Relaxed surfaces of PbTiTeO6 (P-31c)

Miller indices refer to the conventional cell with roughly a = 5.3 Å, c = 10.9 Å. A slab's termination, or an adsorbate's site, needn't be the most stable one. Unless it was free, the lattice is the bulk crystal's, which may come from another functional.

A (0001) slab (24 O, 4 Pb, 4 Te and 4 Ti atoms), relaxed in r2SCAN:
36
Lattice="5.2207 0 0 0 9.0426 0 0 0 25.4347" pbc="T T F"
Pb 0.035 0.077 7.764
O 4.653 4.449 8.931
O 1.579 6.394 8.854
O 1.927 0.009 9.004
O 1.568 2.653 8.98
O 4.201 7.476 8.952
O 4.283 1.626 9.07
Ti 0.013 5.974 9.852
Te 0.029 3.017 10.044
Te 2.566 7.526 10.044
Ti 2.572 1.552 10.193
O 3.594 6.231 10.995
O 3.637 2.863 11.105
O 0.658 4.522 11.069
O 1.021 7.227 11.135
O 3.143 8.993 11.15
O 0.969 1.79 11.235
Pb 2.55 4.665 12.659
Pb 0.06 8.899 12.776
O 1.642 2.732 14.2
O 4.194 1.658 14.33
O 4.688 4.571 14.285
O 1.589 6.337 14.3
O 1.952 -0.001 14.366
O 4.237 7.333 14.44
Ti 0.039 2.97 15.242
Te 2.581 1.504 15.391
Te 0.045 6.038 15.391
Ti 2.598 7.59 15.583
O 3.549 2.896 16.364
O 0.684 4.513 16.431
O 3.178 0.073 16.504
O 1.043 1.869 16.454
O 3.631 6.087 16.483
O 1.032 7.17 16.58
Pb 2.575 4.445 17.671

A (0001) slab (12 O, 2 Pb, 2 Te and 2 Ti atoms), relaxed in r2SCAN with the first 6 atoms held:
18
Lattice="5.2207 0 0 -2.6104 4.5213 0 0 0 23.8319" pbc="T T F"
Ti 2.61 1.507 10.034
Te 0 3.014 10.034
O 0.982 1.751 11.114
O -1.585 2.796 11.114
O 0.603 4.496 11.114
Pb 0 0 12.717
Pb 0 0 7.703
O -0.955 1.694 8.847
O 1.621 2.848 8.847
O -0.666 4.501 8.847
O 1.983 0.028 13.884
O 4.205 1.703 13.884
O 1.643 2.79 13.884
Te 2.61 1.507 15
Ti 0 3.014 15.233
O 3.254 0.039 16.017
O 1.017 1.684 16.017
O 3.56 2.798 16.017
